Relaxed point defects in Zr3CoSi3 (Pnma)

Each is one defect in a periodic cell, named by the atoms that it adds and removes. Nearby atoms may have rearranged, and its site needn't be the most stable one. Unless it was free, the lattice is the bulk crystal's, which may come from another functional.

One Zr vacancy (Co12Si36Zr35), relaxed in r2SCAN:
83
Lattice="0 0 -10.1396 0 -11.5915 0 -11.6996 0 0" pbc="T T T"
Si -9.615 -8.707 -10.098
Si -9.623 -4.83 -10.08
Si -9.615 -0.953 -10.098
Zr -4.726 -10.626 -9.385
Zr -4.741 -6.777 -9.383
Zr -4.741 -2.882 -9.383
Zr -11.343 -10.626 -8.954
Co -2.134 -8.701 -8.96
Co -2.13 -4.83 -8.966
Co -2.134 -0.959 -8.96
Zr -11.386 -6.776 -8.926
Zr -11.386 -2.884 -8.926
Zr -8.167 -6.739 -8.514
Zr -8.167 -2.92 -8.514
Si -6.481 -8.803 -8.108
Si -6.341 -4.83 -8.104
Si -6.481 -0.857 -8.108
Si -9.694 -8.8 -7.641
Si -4.003 -8.692 -7.613
Si -9.821 -4.83 -7.591
Si -3.967 -4.83 -7.62
Si -4.003 -0.967 -7.613
Si -9.694 -0.86 -7.641
Si -0.463 -8.696 -7.108
Si -0.496 -4.83 -7.1
Si -0.463 -0.964 -7.108
Zr -2.311 -10.626 -6.733
Zr -2.315 -6.769 -6.713
Zr -2.315 -2.891 -6.713
Zr -5.568 -10.626 -6.277
Zr -5.567 -6.787 -6.293
Zr -5.567 -2.873 -6.293
Co -7.962 -8.666 -6.191
Co -7.976 -4.83 -6.243
Co -7.962 -0.993 -6.191
Zr -10.57 -10.626 -5.84
Zr -10.555 -6.793 -5.842
Zr -10.555 -2.867 -5.842
Si -3.778 -8.695 -5.13
Si -3.776 -4.83 -5.14
Si -3.778 -0.964 -5.13
Si -7.93 -10.626 -4.987
Si -7.919 -6.753 -4.994
Si -7.919 -2.906 -4.994
Zr -1.116 -8.697 -4.334
Zr -1.121 -4.83 -4.333
Zr -1.116 -0.963 -4.334
Co -3.716 -10.626 -3.905
Co -3.726 -6.759 -3.897
Zr -6.137 -4.83 -3.853
Co -3.726 -2.901 -3.897
Zr -6.142 -8.695 -3.829
Zr -6.142 -0.964 -3.829
Zr -9.382 -8.689 -3.436
Zr -9.38 -4.83 -3.436
Zr -9.382 -0.97 -3.436
Si -11.203 -10.626 -3.058
Si -11.205 -6.759 -3.061
Si -11.205 -2.9 -3.061
Si -1.887 -10.626 -2.553
Si -1.885 -6.76 -2.553
Si -1.885 -2.9 -2.553
Si -7.746 -10.626 -2.51
Si -7.732 -6.76 -2.508
Si -7.732 -2.9 -2.508
Si -5.358 -10.626 -1.985
Si -5.349 -6.76 -2.016
Si -5.349 -2.9 -2.016
Zr -3.529 -8.693 -1.633
Zr -3.528 -4.83 -1.618
Zr -3.529 -0.966 -1.633
Co -9.637 -10.626 -1.233
Zr -0.292 -8.693 -1.23
Co -9.584 -6.755 -1.18
Zr -0.296 -4.83 -1.216
Co -9.584 -2.905 -1.18
Zr -0.292 -0.966 -1.23
Zr -6.966 -8.702 -0.744
Zr -6.964 -4.83 -0.741
Zr -6.966 -0.958 -0.744
Si -2.059 -10.626 -0.059
Si -2.072 -6.766 -0.049
Si -2.072 -2.894 -0.049

One Co vacancy (Co11Si36Zr36), relaxed in r2SCAN:
83
Lattice="0 0 -10.1396 0 -11.5915 0 -11.6996 0 0" pbc="T T T"
Si -9.61 -8.745 -10.052
Si -9.615 -4.83 -10.108
Si -9.61 -0.915 -10.052
Zr -4.714 -10.626 -9.395
Zr -4.731 -6.757 -9.397
Zr -4.731 -2.903 -9.397
Co -2.127 -8.692 -8.972
Co -2.135 -4.83 -8.97
Co -2.127 -0.967 -8.972
Zr -11.383 -10.626 -8.933
Zr -11.4 -6.746 -8.922
Zr -11.4 -2.914 -8.922
Zr -8.163 -10.626 -8.489
Zr -8.171 -6.755 -8.492
Zr -8.171 -2.905 -8.492
Si -6.341 -8.686 -8.105
Si -6.344 -4.83 -8.107
Si -6.341 -0.974 -8.105
Si -9.826 -8.678 -7.591
Si -3.968 -8.689 -7.621
Si -9.826 -4.83 -7.588
Si -3.97 -4.83 -7.613
Si -9.826 -0.982 -7.591
Si -3.968 -0.971 -7.621
Si -0.503 -8.688 -7.109
Si -0.499 -4.83 -7.093
Si -0.503 -0.972 -7.109
Zr -2.322 -10.626 -6.714
Zr -2.321 -6.759 -6.699
Zr -2.321 -2.9 -6.699
Zr -5.551 -10.626 -6.29
Zr -5.555 -6.761 -6.275
Zr -5.555 -2.898 -6.275
Co -7.986 -8.695 -6.242
Co -7.982 -4.83 -6.241
Co -7.986 -0.965 -6.242
Zr -10.585 -10.626 -5.847
Zr -10.583 -6.765 -5.801
Zr -10.583 -2.894 -5.801
Si -3.78 -8.695 -5.13
Si -3.773 -4.83 -5.122
Si -3.78 -0.965 -5.13
Si -7.919 -10.626 -5.008
Si -7.933 -6.766 -5.004
Si -7.933 -2.894 -5.004
Zr -1.139 -8.688 -4.348
Zr -1.115 -4.83 -4.323
Zr -1.139 -0.972 -4.348
Co -3.727 -10.626 -3.892
Zr -6.147 -8.712 -3.853
Co -3.719 -6.763 -3.896
Zr -6.153 -4.83 -3.86
Co -3.719 -2.897 -3.896
Zr -6.147 -0.948 -3.853
Zr -9.382 -8.712 -3.444
Zr -9.376 -4.83 -3.414
Zr -9.382 -0.948 -3.444
Si -11.263 -10.626 -3.125
Si -11.205 -6.763 -3.051
Si -11.205 -2.896 -3.051
Si -1.878 -10.626 -2.561
Si -7.727 -6.771 -2.522
Si -1.879 -6.767 -2.547
Si -7.727 -2.888 -2.522
Si -1.879 -2.893 -2.547
Si -7.753 -10.626 -2.439
Si -5.36 -10.626 -2.021
Si -5.343 -6.761 -2.036
Si -5.343 -2.899 -2.036
Zr -3.527 -8.7 -1.636
Zr -3.529 -4.83 -1.636
Zr -3.527 -0.96 -1.636
Zr -0.307 -8.678 -1.214
Co -9.578 -6.818 -1.18
Zr -0.296 -4.83 -1.22
Co -9.578 -2.841 -1.18
Zr -0.307 -0.982 -1.214
Zr -6.927 -8.662 -0.729
Zr -6.958 -4.83 -0.748
Zr -6.927 -0.998 -0.729
Si -2.061 -10.626 -0.06
Si -2.076 -6.76 -0.061
Si -2.076 -2.9 -0.061

One Si vacancy (Co12Si35Zr36, net moment 0.3 μB), relaxed in r2SCAN:
83
Lattice="0 0 -10.1396 0 -11.5915 0 -11.6996 0 0" pbc="T T T"
Si -9.614 -8.69 -10.101
Si -9.625 -4.83 -10.079
Si -9.614 -0.97 -10.101
Zr -4.727 -10.626 -9.392
Zr -4.73 -6.764 -9.398
Zr -4.73 -2.895 -9.398
Co -2.137 -8.691 -8.971
Co -2.131 -4.83 -8.967
Co -2.137 -0.969 -8.971
Zr -11.413 -10.626 -8.918
Zr -11.405 -6.756 -8.923
Zr -11.405 -2.903 -8.923
Zr -8.179 -10.626 -8.529
Zr -8.17 -6.765 -8.534
Zr -8.17 -2.895 -8.534
Si -6.351 -8.694 -8.123
Si -6.353 -4.83 -8.113
Si -6.351 -0.965 -8.123
Si -9.822 -8.689 -7.601
Si -3.969 -8.691 -7.618
Si -9.811 -4.83 -7.583
Si -3.972 -4.83 -7.616
Si -9.822 -0.971 -7.601
Si -3.969 -0.969 -7.618
Si -0.497 -8.691 -7.094
Si -0.488 -4.83 -7.087
Si -0.497 -0.968 -7.094
Zr -2.313 -10.626 -6.702
Zr -2.319 -6.758 -6.7
Zr -2.319 -2.902 -6.7
Zr -5.555 -10.626 -6.28
Co -7.967 -8.68 -6.275
Zr -5.559 -6.77 -6.284
Zr -5.559 -2.89 -6.284
Co -7.967 -0.979 -6.275
Co -7.977 -4.83 -6.229
Zr -10.573 -10.626 -5.812
Zr -10.572 -6.776 -5.806
Zr -10.572 -2.883 -5.806
Si -7.93 -10.626 -5.052
Si -3.773 -8.689 -5.118
Si -3.773 -4.83 -5.122
Si -3.773 -0.971 -5.118
Si -7.929 -6.78 -5.004
Si -7.929 -2.88 -5.004
Zr -1.112 -8.69 -4.324
Zr -1.103 -4.83 -4.317
Zr -1.112 -0.97 -4.324
Co -3.71 -10.626 -3.909
Zr -6.144 -8.715 -3.851
Co -3.722 -6.761 -3.891
Co -3.722 -2.899 -3.891
Zr -6.144 -0.945 -3.851
Zr -6.15 -4.83 -3.849
Zr -9.347 -8.782 -3.351
Zr -9.364 -4.83 -3.426
Zr -9.347 -0.878 -3.351
Si -11.227 -10.626 -3.059
Si -11.167 -6.784 -3.039
Si -11.167 -2.876 -3.039
Si -1.887 -10.626 -2.548
Si -7.73 -6.793 -2.522
Si -1.871 -6.765 -2.549
Si -7.73 -2.866 -2.522
Si -1.871 -2.895 -2.549
Si -5.367 -10.626 -2.049
Si -5.347 -6.771 -2.03
Si -5.347 -2.888 -2.03
Zr -3.529 -8.698 -1.639
Zr -3.53 -4.83 -1.641
Zr -3.529 -0.961 -1.639
Co -9.725 -10.626 -1.161
Zr -0.3 -8.704 -1.21
Co -9.568 -6.75 -1.178
Zr -0.286 -4.83 -1.223
Co -9.568 -2.91 -1.178
Zr -0.3 -0.955 -1.21
Zr -6.963 -8.752 -0.783
Zr -6.972 -4.83 -0.754
Zr -6.963 -0.908 -0.783
Si -2.079 -10.626 -0.058
Si -2.074 -6.758 -0.063
Si -2.074 -2.902 -0.063
